Relaxed surfaces of Hf5Zr3N2 (Ibam)

Miller indices refer to the conventional cell with roughly a = 9.1 Å, b = 12.8 Å, c = 6.4 Å. A slab's termination, or an adsorbate's site, needn't be the most stable one. Unless it was free, the lattice is the bulk crystal's, which may come from another functional.

A (231) slab (40 Hf, 16 N and 24 Zr atoms, net moment 4.8 μB), relaxed in r2SCAN:
80
Lattice="8.4858 0 0 0.1153 15.6559 0 0 0 26.9321" pbc="T T F"
Zr 7.492 11.767 7.712
Hf 5.261 14.3 7.957
Hf 3.564 1.312 8.356
N 3.824 12.943 8.407
Zr 1.928 11.882 8.688
Hf 1.67 3.846 8.796
N 0.207 10.434 8.865
Zr 8.448 6.425 9.049
Hf 8.527 14.273 8.959
Hf 6.878 9.252 9.246
Hf 6.502 1.331 9.32
N 4.797 0.017 9.582
Zr 4.829 3.919 9.588
Hf 5.03 11.72 9.667
Hf 2.871 6.412 10.012
Zr 3.085 14.42 10.069
Hf 1.226 9.073 10.19
Zr 1.186 1.309 10.304
N 1.281 13.073 10.341
Hf 7.999 11.722 10.7
Hf 7.836 3.929 10.806
N 6.076 2.608 10.994
Hf 6.159 6.515 10.991
Zr 6.168 14.33 10.989
Zr 4.188 1.344 11.412
Hf 4.232 9.201 11.384
Hf 2.415 3.93 11.686
N 2.35 0.046 11.815
Zr 2.52 11.759 11.753
Hf 0.572 6.54 12.081
Hf 0.705 14.364 12.063
Zr 7.227 9.131 12.292
Hf 7.214 1.324 12.478
N 7.26 5.247 12.459
Zr 5.388 3.954 12.763
Hf 5.479 11.781 12.789
Zr 3.643 6.623 12.972
Hf 3.709 14.39 13.115
N 3.524 2.676 13.159
Hf 1.746 9.203 13.439
Hf 1.785 1.354 13.493
N 8.492 7.882 13.773
Hf 8.423 11.824 13.818
Zr 8.373 3.935 13.96
Hf 6.653 14.432 14.143
Zr 6.628 6.604 14.169
N 4.757 5.311 14.473
Hf 4.802 9.234 14.454
Zr 4.789 1.426 14.64
Hf 2.959 4.018 14.851
Hf 2.941 11.85 14.869
N 1.181 10.512 15.117
Hf 1.115 6.628 15.247
Zr 1.126 14.455 15.179
Hf 7.785 1.356 15.548
Zr 7.829 9.213 15.52
Hf 5.857 4.042 15.941
N 5.941 7.949 15.938
Zr 5.963 11.883 15.943
Hf 4.18 6.629 16.126
Hf 4.133 14.491 16.232
Zr 2.345 9.248 16.628
N 2.365 13.141 16.591
Hf 2.305 1.484 16.743
Hf 0.66 4.146 16.92
Zr 0.561 11.794 16.863
Zr 7.188 6.639 17.344
N 7.22 10.54 17.35
Hf 7.102 14.493 17.265
Hf 5.515 9.227 17.612
Hf 5.139 1.306 17.686
Zr 3.568 4.133 17.884
Hf 3.605 11.94 17.973
N 3.324 0.124 18.067
Hf 1.861 6.711 18.136
Zr 1.718 14.331 18.244
N 8.308 13.27 18.525
Hf 8.452 9.246 18.576
Hf 6.871 11.913 18.975
Zr 4.64 14.447 19.22

A (010) slab (20 Hf, 8 N and 12 Zr atoms, net moment 3.7 μB), relaxed in r2SCAN:
40
Lattice="6.4171 0 0 0 8.9668 0 0 0 27.7937" pbc="T T F"
Hf 1.604 0 7.656
Hf 4.813 0 7.656
Hf 0 2.26 9.045
Zr 3.209 2.3 9.001
Zr 0 6.667 9.001
Hf 3.209 6.707 9.045
N 0 0.011 9.052
N 3.209 8.956 9.052
Zr 1.604 0 10.7
Zr 4.813 0 10.7
Hf 1.604 4.483 10.785
Hf 4.813 4.483 10.785
Zr 0 2.261 12.248
Hf 3.209 2.27 12.238
Hf 0 6.696 12.238
Zr 3.209 6.705 12.248
N 3.209 0.036 12.328
N 0 8.931 12.328
Hf 1.604 0 13.871
Hf 4.813 0 13.871
Hf 1.604 4.483 13.923
Hf 4.813 4.483 13.923
Zr 3.209 2.222 15.546
N 0 4.447 15.465
N 3.209 4.519 15.465
Zr 0 6.745 15.546
Hf 0 2.213 15.555
Hf 3.209 6.754 15.555
Hf 1.604 0 17.008
Hf 4.813 0 17.008
Zr 1.604 4.483 17.094
Zr 4.813 4.483 17.094
Hf 3.209 2.224 18.748
N 0 4.494 18.741
N 3.209 4.473 18.741
Hf 0 6.743 18.748
Zr 0 2.183 18.793
Zr 3.209 6.783 18.793
Hf 1.604 4.483 20.138
Hf 4.813 4.483 20.138

A (121) slab (30 Hf, 12 N and 18 Zr atoms, net moment 2.1 μB), relaxed in r2SCAN:
60
Lattice="8.4858 0 0 -2.3111 10.7815 0 0 0 27.2181" pbc="T T F"
Zr 5.142 6.615 7.652
Zr 0.043 9.296 7.657
N 6.257 5.001 8.463
N 1.337 7.762 8.494
Hf 4.363 3.9 8.647
Hf 2.968 9.158 8.619
Hf 0.585 0.922 8.679
Zr -0.491 6.451 8.747
Hf 3.56 0.801 9.514
Hf 2.599 6.259 9.517
Hf 6.123 8.806 9.534
Hf 7.288 3.483 9.579
Hf 1.784 3.22 10.518
N 2.522 10.064 10.492
Hf 6.634 0.544 10.645
Hf 5.543 5.897 10.586
Zr 0.655 8.675 10.627
N -1.16 7.272 10.654
Zr 4.813 3.001 11.511
Zr 1.171 0.3 11.552
Zr 0.093 5.625 11.58
Zr 3.71 8.351 11.568
Zr 4.196 0.045 12.59
N 6.042 1.349 12.613
Hf 7.813 2.701 12.602
Hf 3.052 5.438 12.56
Hf -1.72 8.094 12.595
N 0.042 9.448 12.661
Hf 2.371 2.512 13.544
Hf 5.972 5.145 13.624
Hf 1.307 7.874 13.594
Hf 4.908 10.507 13.674
N 3.549 0.888 14.605
Zr 5.394 2.192 14.628
N 7.237 3.571 14.557
Hf 0.514 4.925 14.623
Hf -0.534 10.317 14.616
Hf 4.227 7.581 14.658
Zr 3.569 4.667 15.65
Zr -1.3 7.393 15.638
Zr -0.066 1.937 15.666
Zr 2.466 10.018 15.707
Hf 2.957 1.693 16.573
Zr 6.624 4.343 16.591
N -0.046 5.747 16.564
Hf 1.736 7.122 16.632
N 4.758 2.955 16.726
Hf 5.495 9.799 16.7
Hf -0.009 9.535 17.639
Hf 6.03 1.436 17.704
Hf 1.156 4.213 17.684
Hf 4.68 6.76 17.701
Hf 0.519 1.315 18.539
Zr -0.716 6.568 18.472
Hf 4.311 3.86 18.599
Hf 2.916 9.119 18.571
N 5.942 5.257 18.725
N 1.023 8.018 18.755
Zr 7.236 3.722 19.561
Zr 2.137 6.404 19.566

A (132) slab (50 Hf, 20 N and 30 Zr atoms, net moment 9.2 μB), relaxed in r2SCAN with the first 40 atoms held:
100
Lattice="8.4858 0 0 1.4372 17.6949 0 0 0 27.0682" pbc="T T F"
Zr 6.724 4.424 11.208
Zr 3.199 13.271 11.208
Zr 6.103 1.292 11.517
N 8.556 5.764 11.499
Hf 2.576 10.139 11.518
N 5.061 14.566 11.514
Hf 1.862 7.031 11.857
Hf 6.823 15.878 11.857
Zr 1.259 3.906 12.152
Hf 6.223 12.755 12.15
Hf 0.607 0.823 12.444
Hf 5.568 9.671 12.444
Zr 4.915 6.588 12.736
Hf 1.389 15.434 12.738
Hf 4.313 3.463 13.031
Hf 9.274 12.311 13.031
Hf 3.599 0.355 13.37
N 6.105 4.731 13.389
Zr 8.557 9.202 13.371
N 2.551 13.623 13.374
Zr 7.937 6.071 13.68
Zr 4.413 14.918 13.68
Hf 7.314 2.939 13.99
N 1.313 7.366 13.986
Zr 3.792 11.786 13.989
N 6.244 16.258 13.971
Hf 3.075 8.678 14.329
Hf 8.037 17.525 14.329
Hf 2.474 5.555 14.622
Zr 7.434 14.401 14.624
Hf 1.82 2.47 14.916
Hf 6.781 11.318 14.916
Hf 6.127 8.233 15.21
Zr 2.604 17.082 15.208
Hf 5.526 5.11 15.503
Hf 2.002 13.958 15.503
Zr 4.809 2.002 15.843
N 7.289 6.423 15.846
Hf 1.287 10.849 15.842
N 3.794 15.225 15.861
Hf 3.19 6.344 7.734
Hf 8.124 15.189 7.74
Zr 2.631 3.233 7.917
Hf 7.57 12.085 7.966
Hf 1.937 0.229 8.259
N 3.783 1.397 8.302
Hf 6.874 9.089 8.262
N 8.692 10.311 8.283
Zr 6.126 5.848 8.499
Hf 2.574 14.71 8.545
Zr 5.508 2.772 8.892
N 7.377 4.062 8.934
Zr 1.962 11.645 8.889
N 3.792 12.988 8.909
Zr 1.321 8.524 9.045
Hf 6.293 17.365 9.081
Hf 0.621 5.386 9.393
Hf 5.555 14.262 9.378
Hf 8.55 2.323 9.638
Zr 5.017 11.174 9.628
Hf 4.323 8.028 9.999
Hf 9.279 16.89 9.982
Hf 3.699 4.91 10.253
Zr 8.642 13.755 10.27
Hf 3.054 1.819 10.565
Hf 8.016 10.651 10.579
Hf 7.362 7.549 10.817
Zr 3.835 16.413 10.837
N 4.86 3.106 10.952
N 1.359 11.911 10.969
Zr 0.674 7.701 16.106
Zr 5.639 16.542 16.108
N 6.052 0.16 16.411
N 2.5 9.048 16.397
Zr 8.533 4.59 16.525
Hf 4.998 13.446 16.538
Hf 7.816 1.513 16.765
Hf 4.275 10.373 16.763
Zr 3.732 7.25 17.196
Hf 8.686 16.109 17.183
Hf 3.025 4.086 17.284
Hf 7.974 12.949 17.276
Hf 2.306 0.944 17.728
Zr 7.261 9.791 17.738
Hf 6.844 6.732 17.923
Hf 3.313 15.59 17.92
Hf 6.044 3.613 18.244
Zr 2.498 12.47 18.297
Zr 5.38 0.543 18.441
N 8.535 8.001 18.442
Zr 1.853 9.376 18.444
N 4.973 16.911 18.414
Hf 1.284 6.314 18.825
Zr 6.248 15.167 18.858
N 7.1 1.932 19.029
Hf 0.472 3.095 19.071
N 3.596 10.731 19.05
Hf 5.431 11.943 19.073
Hf 4.704 9.041 19.447
Zr 8.231 0.194 19.492

A (120) slab (40 Hf, 16 N and 24 Zr atoms, net moment 15 μB), relaxed in r2SCAN with the first 36 atoms held:
80
Lattice="6.4171 0 0 0 22.0922 0 0 0 25.4706" pbc="T T F"
Zr 0 4.807 11.421
Hf 3.209 4.804 11.419
Hf 1.604 7.535 11.426
Hf 4.813 7.535 11.426
Zr 0 10.262 11.432
Hf 3.209 10.265 11.434
Hf 1.604 13.026 11.382
Hf 4.813 13.026 11.382
Zr 1.604 18.581 11.426
Zr 4.813 18.581 11.426
Zr 0 21.358 11.396
Hf 3.209 21.359 11.399
Hf 1.604 2.043 11.47
Hf 4.813 2.043 11.47
Zr 0 15.803 11.456
Hf 3.209 15.802 11.453
N 0 2.92 12.737
N 3.209 2.965 12.704
N 3.209 19.556 12.734
N 0 19.511 12.767
Zr 1.604 3.895 14.044
Zr 4.813 3.895 14.044
Hf 0 6.673 14.017
Zr 3.209 6.673 14.014
Hf 0 12.211 14.037
Zr 3.209 12.213 14.039
Hf 1.604 14.941 14.044
Hf 4.813 14.941 14.044
Zr 3.209 17.669 14.05
Hf 1.604 20.433 14.001
Hf 4.813 20.433 14.001
Hf 0 1.117 14.072
Zr 3.209 1.118 14.075
Hf 1.604 9.45 14.088
Hf 4.813 9.45 14.088
Hf 0 17.672 14.052
N 0 10.15 7.989
N 0 4.696 8.542
Zr 1.575 11.299 8.776
Zr 4.842 11.299 8.776
Hf 0 19.43 8.804
Zr 3.209 19.449 8.761
Hf 0 2.725 8.883
Zr 3.209 2.833 8.938
Hf 1.687 5.74 8.875
Hf 4.73 5.74 8.875
Hf 0 8.381 8.87
Zr 3.209 8.379 8.941
Hf 0 13.976 8.925
Zr 3.209 13.963 8.869
Hf 1.605 16.796 8.912
Hf 4.812 16.796 8.912
Hf 1.632 0.129 9.004
Hf 4.785 0.129 9.004
N 0 12.124 10.122
N 3.209 12.106 10.145
N 3.209 17.643 10.099
N 0 17.683 10.087
N 0 10.37 15.326
N 3.209 10.352 15.349
N 0 4.833 15.372
N 3.209 4.793 15.384
Hf 1.577 0.255 16.467
Hf 4.841 0.255 16.467
Hf 3.209 8.5 16.546
Zr 0 14.097 16.53
Zr 0 19.642 16.532
Hf 1.603 5.68 16.559
Hf 4.814 5.68 16.559
Zr 0 8.512 16.601
Hf 3.209 14.095 16.6
Hf 1.522 16.736 16.596
Hf 4.895 16.736 16.596
Hf 3.209 19.75 16.588
Zr 0 3.027 16.709
Hf 3.209 3.045 16.666
Zr 1.634 11.176 16.695
Zr 4.784 11.176 16.695
N 3.209 17.779 16.928
N 3.209 12.325 17.482
